Relaxed surfaces of Cs2Ca2S3O12 (P213)

Miller indices refer to the conventional cell with roughly a = 10.7 Å. A slab's termination, or an adsorbate's site, needn't be the most stable one. Unless it was free, the lattice is the bulk crystal's, which may come from another functional.

A (100) slab (8 Ca, 8 Cs, 48 O and 12 S atoms), relaxed in r2SCAN with the first 30 atoms held:
76
Lattice="10.7436 0 0 0 10.7436 0 0 0 28.3512" pbc="T T F"
O 3.104 0.29 12.009
Cs 0.733 4.639 12.223
Ca 9.844 0.9 12.39
O 1.754 8.097 12.424
O 3.786 5.353 12.61
S 0.34 8.213 12.84
Ca 3.727 9.099 13.134
O 10.725 9.623 13.075
O 8.018 4.438 13.244
O 7.971 0.116 13.562
Cs 7.534 7.534 13.652
O 5.662 10.224 13.757
S 4.022 5.712 14.02
O 4.438 7.126 14.136
O 0.116 7.444 14.089
O 6.306 1.754 14.215
S 6.722 0.34 14.331
O 10.627 2.072 14.262
O 5.082 4.852 14.594
Cs 3.21 2.162 14.7
O 2.772 5.488 14.789
O 2.725 9.81 15.108
Ca 7.016 3.727 15.217
O 0.019 4.251 15.276
S 10.404 2.841 15.511
O 6.958 10.725 15.741
O 8.99 2.725 15.928
Ca 0.9 6.272 15.962
Cs 10.01 10.01 16.128
O 7.639 5.662 16.342
O 8.275 0.108 8.714
O 9.511 8.756 8.948
O 6.149 7.91 9.187
Cs 1.784 8.945 9.381
S 9.038 10.016 9.62
O 4.247 6.435 9.67
O 2.627 1.025 9.758
S 5.266 7.366 10.224
O 10.192 10.732 10.203
Cs 5.851 0.548 10.309
Ca 8.335 7.302 10.262
O 8.171 9.548 10.774
Ca 4.746 4.484 10.874
O 8.598 5.122 11.004
O 4.605 8.447 10.987
O 6.136 6.547 11.144
S 2.591 1.41 11.164
O 6.714 3.616 11.348
O 3.497 2.604 11.36
O 1.25 1.78 11.649
O 8.955 2.849 11.672
S 8.065 4.007 11.823
O 10.234 7.617 11.773
S 2.678 9.379 16.528
O 0.51 2.245 16.578
O 9.494 7.152 16.702
O 1.789 8.221 16.679
O 7.247 7.976 16.991
O 4.029 8.988 17.003
O 4.607 1.175 17.208
S 8.153 6.782 17.187
O 2.146 10.494 17.347
O 6.139 3.075 17.365
Ca 5.997 9.856 17.477
O 2.572 4.176 17.577
Cs 4.893 5.92 18.042
Ca 2.409 1.931 18.089
S 5.477 1.994 18.127
O 0.552 5.36 18.148
O 8.117 6.397 18.593
O 6.497 1.063 18.681
S 1.706 4.644 18.731
Cs 8.959 3.573 18.97
O 4.594 2.538 19.165
O 1.232 3.384 19.403
O 2.468 5.479 19.637

A (301) slab (24 Ca, 24 Cs, 144 O and 36 S atoms), relaxed in r2SCAN with the first 88 atoms held:
228
Lattice="10.7436 0 0 0 33.9743 0 0 0 27.6947" pbc="T T F"
O 0.519 9.038 11.741
Cs 0.733 22.854 11.763
S 1.35 0.576 11.894
Ca 6.272 5.657 11.868
O 9.158 29.25 11.941
O 4.852 26.819 12.006
O 10.224 25.842 12.291
Ca 0.9 13.029 12.429
S 6.722 18.11 12.403
O 3.786 23.41 12.356
Cs 6.105 29.806 12.534
O 5.891 9.648 12.556
O 7.639 12.33 12.597
O 2.599 0.545 12.694
O 0.29 1.21 12.71
O 2.725 16.656 12.737
O 6.306 19.488 12.741
O 8.018 22.341 12.668
O 10.627 19.775 12.886
O 3.618 9.01 13.022
O 1.754 26.072 13.047
S 2.531 30.266 13.102
O 8.144 6.029 13.228
O 5.391 7.356 13.158
O 5.488 3.952 13.274
O 9.81 4.269 13.33
Cs 3.21 19.722 13.329
Ca 1.645 7.835 13.379
S 5.032 8.769 13.38
O 5.353 1.565 13.547
O 9.623 13.401 13.482
S 0.34 26.05 13.478
O 1.121 30.377 13.517
O 10.454 6.571 13.615
O 6.958 17.324 13.628
O 3.104 28.989 13.582
Ca 4.472 33.405 13.558
Ca 9.099 2.08 13.657
Cs 2.162 3.729 13.661
S 8.213 13.064 13.747
O 3.3 31.381 13.71
O 2.072 14.558 13.764
Cs 10.01 16.523 13.769
S 4.022 23.304 13.808
S 9.394 5.574 13.887
Cs 4.639 12.355 13.926
O 7.444 14.32 13.93
S 2.841 15.814 13.947
Cs 7.534 25.149 14.034
Ca 3.727 26.798 14.038
O 8.671 31.472 13.985
O 1.586 11.554 14.067
O 5.082 22.308 14.08
O 10.725 27.314 14.148
Ca 9.844 29.447 14.136
O 8.476 33.864 14.112
S 5.712 2.828 14.216
O 4.251 15.477 14.213
O 6.492 32.476 14.177
S 10.404 20.109 14.314
Ca 7.016 21.043 14.315
Cs 8.582 9.156 14.365
O 4.438 24.609 14.365
O 0.116 24.926 14.42
O 0.019 21.522 14.537
O 2.772 22.849 14.466
O 7.126 2.806 14.648
S 7.903 32.586 14.592
O 8.99 19.868 14.673
O 5.256 9.103 14.809
O 2.647 6.537 15.027
O 0.934 9.39 14.954
O 8.097 12.222 14.957
O 5.662 27.668 14.985
O 7.971 28.333 15.001
O 2.268 16.548 15.098
O 0.519 19.23 15.139
Cs 0.733 33.047 15.16
O 9.158 5.468 15.338
S 1.35 10.768 15.291
Ca 6.272 15.849 15.266
O 4.852 3.037 15.403
O 10.224 2.06 15.689
Ca 0.9 23.222 15.826
S 6.722 28.302 15.801
O 3.786 33.602 15.754
Cs 6.105 6.024 15.932
O 5.891 19.841 15.953
O 7.564 7.748 8.041
O 2.701 20.159 8.247
Cs 0.868 12.736 8.379
O 5.233 7.362 8.67
O 3.728 12.779 8.941
O 10.193 15.416 8.913
S 6.538 7.868 9.072
O 5.574 33.166 9.076
O 7.493 1.862 9.32
Cs 9.928 6.809 9.284
O 6.38 9.329 9.443
O 0.121 9.682 9.439
Cs 4.422 2.325 9.535
O 9.139 3.661 9.527
O 4.111 31.245 9.545
O 2.41 6.479 9.6
Cs 3.345 9.371 9.713
O 1.71 15.861 9.68
S 2.469 20.128 9.665
O 5.234 27.505 9.73
O 8.407 30.066 9.805
O 9.715 28.002 9.947
S 4.547 32.609 9.939
O 3.296 33.438 9.897
O 1.022 20.217 10.019
S 0.28 15.798 10.056
Ca 1.824 31.664 10.125
S 8.035 2.893 10.18
O 4.587 25.22 10.181
O 7.01 7.153 10.321
S 4.131 13.176 10.287
O 4.514 14.623 10.333
O 3.039 18.917 10.319
O 3.118 21.33 10.335
Cs 2.179 27.679 10.286
O 0.036 30.132 10.311
Ca 4.633 22.942 10.363
Ca 8.888 25.991 10.523
S 9.492 29.392 10.489
O 1.902 4.336 10.587
O 10.589 17.112 10.605
O 8.884 21.325 10.644
O 6.725 22.401 10.612
Cs 8.114 33.054 10.619
O 1.502 1.415 10.688
O 7.003 3.805 10.674
S 2.732 5.603 10.706
O 5.331 12.392 10.718
Cs 7.546 15.017 10.718
Ca 3.606 16.722 10.655
S 5.35 26.407 10.665
O 4.144 5.189 10.775
S 10.545 9.976 10.841
Ca 9.873 19.233 10.825
O 8.734 23.719 10.81
Ca 0.085 3.177 10.908
O 6.772 25.99 10.866
Ca 6.989 10.76 10.967
O 9.09 9.85 11.102
O 0.209 11.379 11.118
O 0.103 14.779 11.136
S 8.083 22.429 11.19
O 3.028 12.931 11.254
O 8.718 2.227 11.377
O 5.047 32.598 11.362
O 0.897 33.189 11.546
O 5.67 17.458 11.583
O 7.983 18.14 11.615
O 2.657 30.285 11.638
O 2.348 6.207 12.009
O 7.72 22.671 15.686
O 2.611 10.738 16.079
O 0.298 11.421 16.112
O 6.269 29.663 16.148
O 8.029 32.567 16.057
O 3.346 26.651 16.318
O 10.419 30.255 16.332
O 8.4 15.947 16.441
S 2.711 6.449 16.504
O 5.475 14.099 16.559
O 5.581 17.5 16.577
O 3.718 19.028 16.592
Ca 1.618 18.118 16.727
O 1.4 2.888 16.828
Ca 5.457 25.702 16.787
O 3.362 5.159 16.885
Ca 4.501 9.646 16.869
S 5.173 18.903 16.853
O 9.516 23.689 16.92
S 10.722 2.471 17.029
Ca 8.978 12.156 17.04
Cs 2.174 13.861 16.977
O 10.703 16.486 16.977
S 8.104 23.275 16.989
O 1.632 25.073 17.021
O 6.873 27.463 17.007
O 1.353 6.478 17.083
O 3.512 7.553 17.051
O 5.217 11.766 17.09
O 7.274 24.542 17.108
Cs 2.742 29.799 17.075
Ca 3.516 2.887 17.172
S 4.12 33.461 17.206
Ca 10.005 5.936 17.332
Cs 7.55 1.199 17.409
O 8.49 7.549 17.36
O 8.411 9.961 17.376
O 9.886 14.256 17.362
S 9.503 15.702 17.408
O 1.638 21.725 17.374
O 5.408 32.721 17.384
O 9.959 3.658 17.513
S 2.663 25.986 17.514
S 5.652 13.08 17.639
Ca 7.196 31.188 17.57
O 4.344 0.877 17.748
O 6.393 8.662 17.676
O 8.668 29.415 17.798
S 9.919 30.244 17.755
O 3.035 32.786 17.89
O 10.605 1.374 17.964
S 7.841 8.751 18.029
O 7.081 13.017 18.014
Cs 8.717 19.507 17.981
O 7.782 22.399 18.095
O 9.483 31.608 18.149
O 3.768 25.217 18.168
Cs 9.794 26.553 18.16
O 5.492 19.196 18.256
O 1.008 19.549 18.252
Cs 4.557 22.069 18.41
O 2.121 27.016 18.375
S 1.166 21.011 18.623
O 0.203 29.686 18.618
O 4.822 13.462 18.782
O 9.1 16.099 18.754
O 10.605 21.516 19.024
Cs 6.24 16.142 19.315
O 8.073 8.719 19.448
O 2.192 21.13 19.653

A (210) slab (24 Ca, 24 Cs, 144 O and 36 S atoms), relaxed in r2SCAN with the first 112 atoms held:
228
Lattice="10.7436 0 0 0 24.0235 0 0 0 31.5645" pbc="T T F"
Cs 10.01 5.133 12.396
O 1.121 10.302 12.404
Cs 8.582 13.916 12.413
S 4.022 19.51 12.413
S 6.722 7.22 12.552
O 2.772 18.722 12.557
S 5.712 23.96 12.637
O 5.256 13.565 12.689
O 5.488 1.398 12.766
Cs 2.162 0.967 12.882
O 6.958 5.799 12.862
O 7.126 23.64 12.927
O 9.81 1.583 13.03
Ca 6.272 3.597 12.977
O 0.934 13.665 12.995
O 10.224 22.376 13.135
O 3.3 10.876 13.25
O 2.268 4.21 13.353
O 7.639 17.411 13.407
O 8.671 10.745 13.509
O 4.852 23.269 13.625
O 4.438 20.038 13.73
O 6.306 7.956 13.765
Ca 0.9 18.024 13.782
O 1.754 22.005 13.833
O 1.586 15.823 13.898
Cs 7.534 20.654 13.878
O 0.116 20.223 13.993
O 10.627 8.056 14.071
S 0.34 21.684 14.122
O 8.144 2.899 14.203
S 1.35 14.401 14.208
S 9.394 2.111 14.346
Cs 3.21 7.705 14.347
O 6.492 11.319 14.356
Cs 4.639 16.488 14.364
Ca 4.472 12.414 14.575
S 7.903 11.104 14.727
S 8.213 17.116 14.739
O 2.599 13.813 14.752
O 9.623 17.542 14.79
O 10.454 3.009 14.859
O 8.097 15.665 15
Ca 3.727 21.817 15.047
O 5.391 3.888 15.091
O 0.29 14.272 15.233
O 9.158 1.011 15.298
O 0.519 6.078 15.278
S 10.404 7.283 15.317
O 8.476 12.347 15.291
O 8.99 6.859 15.4
Cs 0.733 11.028 15.454
O 10.725 22.104 15.489
Ca 1.645 4.069 15.586
O 8.018 10.025 15.731
O 2.647 1.986 15.833
O 7.444 17.875 15.757
O 2.072 18.16 15.808
Ca 7.016 7.942 15.978
Cs 6.105 0.984 16.11
O 5.353 13.931 16.075
S 5.032 4.729 16.247
O 3.618 5.153 16.165
O 5.891 5.934 16.286
O 3.786 11.001 16.267
O 5.662 21.763 16.332
O 3.104 23.688 16.274
O 0.019 8.124 16.473
Ca 9.099 14.218 16.518
O 2.725 20.37 16.565
O 5.082 9.003 16.706
S 2.531 0.908 16.838
O 4.251 18.493 16.775
S 2.841 18.919 16.825
O 7.971 22.222 16.813
Ca 9.844 23.621 16.99
O 1.121 0.692 17.209
Cs 8.582 4.306 17.218
S 4.022 9.9 17.218
Cs 10.01 19.547 17.201
O 2.772 9.112 17.362
S 5.712 14.351 17.442
S 6.722 21.634 17.357
O 5.256 3.955 17.494
O 5.488 15.812 17.571
O 7.126 14.031 17.732
Cs 2.162 15.381 17.686
O 6.958 20.213 17.667
O 0.934 4.056 17.799
O 9.81 15.997 17.835
Ca 6.272 18.011 17.782
O 10.224 12.767 17.94
O 3.3 1.266 18.055
O 7.639 7.801 18.211
O 2.268 18.625 18.158
O 8.671 1.136 18.314
O 4.852 13.659 18.429
O 4.438 10.429 18.535
Ca 0.9 8.414 18.587
O 1.754 12.395 18.637
O 6.306 22.37 18.57
O 1.586 6.213 18.703
Cs 7.534 11.045 18.683
O 0.116 10.614 18.798
S 0.34 12.075 18.927
O 10.627 22.47 18.876
S 1.35 4.791 19.012
O 8.144 17.313 19.007
O 6.492 1.71 19.16
Cs 4.639 6.879 19.168
S 9.394 16.526 19.151
Cs 3.21 22.119 19.151
Cs 8.765 9.304 7.251
O 10.587 7.414 8.107
O 9.932 11.627 8.294
O 1.461 1.097 8.586
O 8.374 20.752 8.614
O 7.937 3.007 8.675
O 1.935 22.685 8.685
O 2.096 7.135 8.934
S 0.642 6.889 9.202
Ca 0.721 3.219 9.266
O 0.455 5.407 9.29
O 0.084 17.61 9.315
S 1.669 23.924 9.446
Cs 4.986 2.157 9.511
O 6.151 21.225 9.466
S 9.421 11.683 9.664
O 8.135 12.377 9.764
Cs 3.091 17.178 9.833
S 7.56 20.87 9.805
S 8.222 2.62 10.047
Ca 4.218 22.183 9.982
O 2.918 0.134 10.243
O 9.218 10.268 10.171
O 7.886 1.194 10.281
O 5.309 13.51 10.262
Cs 0.186 20.485 10.319
O 9.673 2.805 10.368
O 0.514 23.766 10.356
Ca 3.612 7.428 10.512
O 0.275 7.497 10.507
O 0.477 15.565 10.523
O 8.991 16.511 10.505
S 10.439 16.834 10.492
O 10.415 12.343 10.556
O 7.549 19.577 10.566
O 8.129 21.889 10.737
Ca 1.512 13.564 10.857
O 2.121 3.543 11.03
O 7.437 3.454 10.998
O 2.67 11.593 11.028
Ca 7.071 17.502 11.241
Cs 6.16 10.774 11.294
O 5.362 23.553 11.267
S 4.958 14.306 11.419
O 3.507 14.677 11.394
O 5.731 15.596 11.444
O 3.743 20.602 11.45
O 5.633 7.346 11.534
O 3.117 9.285 11.484
Ca 9.089 23.793 11.635
O 2.631 5.833 11.66
O 0.011 17.621 11.719
O 4.261 4.077 11.947
O 5.074 18.62 11.879
S 2.831 4.413 12.011
O 7.955 7.818 11.998
Ca 9.895 9.132 12.025
S 2.526 10.539 12.036
S 7.898 1.472 19.528
Ca 4.523 2.879 19.54
O 2.583 4.194 19.566
S 8.203 7.599 19.554
O 9.633 7.935 19.618
O 10.446 17.415 19.685
O 5.383 18.414 19.846
O 8.002 6.179 19.904
Ca 3.717 12.242 19.929
O 0.261 4.666 20.03
O 8.488 2.727 20.08
O 9.115 15.433 20.115
O 0.359 20.439 20.121
S 10.329 21.729 20.145
O 8.879 21.358 20.17
Cs 0.788 1.238 20.27
O 10.734 12.482 20.297
Ca 1.699 18.533 20.323
O 8.042 0.419 20.537
O 7.492 8.468 20.534
O 2.065 8.558 20.566
Ca 6.884 22.471 20.708
O 2.757 14.146 20.828
O 2.177 16.459 20.998
O 5.849 20.47 21.042
O 5.044 23.692 21.008
O 5.647 4.515 21.057
Ca 8.984 4.584 21.052
S 5.068 19.201 21.072
O 3.619 19.524 21.06
O 4.301 9.207 21.196
O 5.885 12.27 21.208
Cs 5.558 15.55 21.245
O 2.514 10.818 21.283
O 8.289 11.878 21.322
O 10.681 22.525 21.302
O 3.847 1.744 21.394
S 2.85 9.392 21.517
Ca 9.59 13.852 21.583
Cs 8.463 18.857 21.731
S 2.189 15.165 21.76
O 2.764 23.658 21.801
S 4.049 0.329 21.901
Cs 10.357 9.855 22.053
S 7.041 12.112 22.118
O 0.779 14.81 22.098
O 5.455 18.425 22.249
O 5.826 6.605 22.274
Ca 6.093 8.793 22.299
S 6.014 5.122 22.363
O 7.467 4.877 22.631
O 2.565 9.005 22.89
O 7.307 13.35 22.879
O 6.833 10.915 22.979
O 3.002 15.283 22.95
O 4.56 0.385 23.271
O 5.215 4.597 23.458
Cs 3.394 2.708 24.314

A (211) slab (24 Ca, 24 Cs, 144 O and 36 S atoms), relaxed in r2SCAN with the first 127 atoms held:
228
Lattice="15.1938 0 0 0 18.6085 0 0 0 32.0099" pbc="T T F"
O 1.547 9.776 12.495
Ca 5.271 11.456 12.476
O 5.769 5.361 12.576
Cs 0 12.829 12.621
O 6.91 15.531 12.753
O 0.806 1.55 12.974
Cs 7.597 8.056 12.963
O 12.606 10.359 13.118
O 2.251 18.237 13.091
O 10.287 15.228 13.196
O 5.626 13.582 13.342
O 10.823 7.645 13.383
O 4.578 15.765 13.386
O 3.167 11.306 13.453
O 11.891 12.643 13.509
O 9.495 17.509 13.452
O 13.28 3.359 13.614
S 5.828 15.022 13.622
S 2.249 10.182 13.738
O 6.386 0.022 13.848
S 1.549 0.665 13.888
S 5.567 5.146 14.027
O 1.108 4.675 14.079
S 12.23 11.349 14.15
S 10.2 16.385 14.104
O 11.023 2.764 14.2
O 4.485 4.156 14.217
Cs 14.453 8.056 14.247
O 2.993 9.025 14.267
O 9.64 5.831 14.426
O 6.198 10.629 14.439
Cs 8.634 12.829 14.418
O 1.756 15.17 14.402
O 12.794 1.177 14.544
O 11.558 16.832 14.491
O 2.562 1.442 14.637
S 12.45 2.616 14.578
Ca 8.87 3.621 14.554
O 6.818 4.675 14.648
O 5.181 6.44 14.642
S 10.681 6.867 14.636
O 1.236 10.629 14.72
Ca 13.721 17.659 14.669
O 0.631 0.022 14.853
O 7.926 1.55 14.939
O 11.975 6.224 14.948
O 11.066 10.878 14.922
O 14.614 15.531 14.947
O 6.214 15.17 15.048
S 6.762 0.665 15.126
O 13.385 11.564 15.05
O 9.475 15.979 15.334
S 0.714 15.022 15.449
S 1.195 5.146 15.473
O 1.92 6.44 15.499
O 5.607 1.442 15.629
O 10.261 7.753 15.737
O 7.97 9.776 15.821
S 6.543 10.182 15.808
O 0.572 13.582 15.764
Ca 3.798 2.848 16.012
O 12.662 3.125 15.95
O 15.031 5.361 16.023
Ca 3.798 7.746 16.012
Cs 3.798 13.049 16.012
Cs 3.798 17.338 16.012
O 7.102 18.237 16.132
O 5.712 9.025 16.186
O 1.901 4.156 16.315
Cs 12.136 14.259 16.44
Ca 0 11.456 16.504
Cs 10.358 0.423 16.611
Ca 10.123 9.824 16.747
O 6.33 11.306 16.745
O 1.135 15.765 16.65
Ca 7.597 16.027 16.735
O 9.144 3.573 16.881
Ca 12.868 5.253 16.862
Cs 7.597 6.626 17.007
O 13.366 17.767 16.962
O 14.507 9.328 17.139
Cs 0 1.853 17.349
O 8.403 13.955 17.36
O 5.009 4.156 17.504
O 9.848 12.034 17.477
O 2.69 9.025 17.582
O 13.223 7.379 17.728
O 3.226 1.442 17.77
O 10.764 5.103 17.839
O 12.174 9.562 17.772
O 1.898 11.306 17.838
O 4.294 6.44 17.895
S 13.425 8.819 18.009
O 5.683 15.765 18
S 9.846 3.979 18.124
O 13.983 12.427 18.235
S 9.146 13.07 18.275
S 13.164 17.551 18.413
S 4.633 5.146 18.536
S 2.603 10.182 18.491
O 8.705 17.08 18.465
Cs 6.856 1.853 18.633
O 3.426 15.17 18.586
O 12.082 16.562 18.603
O 10.59 2.822 18.653
O 13.795 4.426 18.825
Cs 1.037 6.626 18.804
O 9.353 8.967 18.788
O 2.043 18.237 18.812
O 3.961 10.629 18.877
O 5.197 13.582 18.93
Ca 1.273 16.027 18.94
O 12.778 0.237 19.028
S 3.084 0.665 19.022
O 10.159 13.847 19.024
S 4.853 15.022 18.965
O 14.415 17.08 19.034
O 8.833 4.426 19.106
Ca 6.124 11.456 19.055
O 8.228 12.427 19.239
O 4.378 0.022 19.334
O 3.47 4.675 19.308
O 7.017 9.328 19.333
O 0.329 13.955 19.325
O 5.789 5.361 19.436
O 13.811 8.967 19.434
S 14.359 13.07 19.512
O 13.836 11.551 8.405
O 2.212 4.372 8.487
Cs 6.053 12.749 8.51
O 4.713 17.416 8.463
Cs 1.91 18.289 8.518
Cs 15.188 14.172 8.696
O 3.004 13.481 8.9
O 5.468 9.541 9.226
O 2.615 2.204 9.542
O 8.519 11.389 9.648
S 2.53 3.665 9.695
O 12.063 10.505 9.724
S 13.309 11.301 9.736
O 13.761 5.882 9.759
O 5.411 15.48 9.784
S 4.953 16.859 9.792
O 13.961 17.153 10.02
O 3.33 8.716 10.053
O 3.871 4.138 10.249
O 5.307 7.325 10.237
S 4.811 8.756 10.244
O 1.777 11.881 10.213
S 2.864 12.91 10.235
O 9.579 2.725 10.254
Ca 5.767 5.125 10.332
Ca 1.225 9.667 10.254
O 7.214 3.318 10.429
O 13.014 12.622 10.41
O 0.165 7.593 10.52
O 5.961 17.72 10.522
O 14.313 10.588 10.58
O 3.663 17.003 10.582
O 4.126 12.281 10.685
O 1.553 3.966 10.797
S 14.214 6.716 10.853
S 8.384 2.69 11.102
S 8.781 11.325 11.066
O 2.445 13.947 11.22
O 13.079 7.57 11.346
S 14.093 16.51 11.329
Cs 11.414 0.507 11.48
O 8.067 1.287 11.48
Cs 11.341 4.929 11.541
Ca 11.564 9.209 11.49
O 9.446 10.033 11.459
O 9.682 12.444 11.497
O 13.098 15.402 11.456
O 0.26 15.939 11.497
O 5.087 9.278 11.62
Ca 11.473 13.791 11.616
Cs 4.487 1.489 11.76
O 7.533 11.426 11.873
O 14.608 5.859 12.026
Cs 2.697 6.561 12.103
Ca 7.469 17.686 12.109
Ca 2.536 16.002 12.244
O 8.66 3.482 12.34
Ca 0.087 3.662 12.385
O 13.826 17.501 12.409
O 1.908 9.762 19.734
O 9.565 0.232 19.872
S 8.329 8.86 19.867
S 8.844 17.523 19.869
O 13.18 13.834 20.026
O 2.654 1.579 20.112
Ca 11.398 1.499 20.161
S 14.01 3.919 20.217
O 8.18 7.406 20.232
Cs 11.296 11.108 20.218
Ca 11.376 15.213 20.167
O 5.06 15.536 20.332
O 13.328 2.591 20.365
O 0.275 3.676 20.402
Cs 11.658 6.874 20.376
O 14.685 12.002 20.511
O 7.537 17.688 20.5
O 9.68 16.568 20.648
Ca 7.545 5.261 20.698
Cs 4.314 7.985 20.844
O 8.75 9.617 21.039
Ca 0.135 9.676 21.002
Ca 2.514 3.787 21.097
Cs 2.704 13.186 21.112
O 13.472 4.842 21.199
O 1.638 16.044 21.171
Ca 5.264 17.738 21.212
Cs 0.277 0.336 21.467
O 15.032 7.459 21.51
O 5.721 1.363 21.645
O 6.883 3.468 21.675
O 1.938 6.2 21.656
O 4.496 3.425 22.022
O 3.293 17.466 22.213
S 5.759 2.678 22.333
S 1.054 7.194 22.37
O 1.758 8.534 22.352
S 2.266 16.411 22.505
O 2.901 15.222 23.069
O 1.222 16.978 23.354
O 5.986 2.574 23.746
O 0.716 6.751 23.691
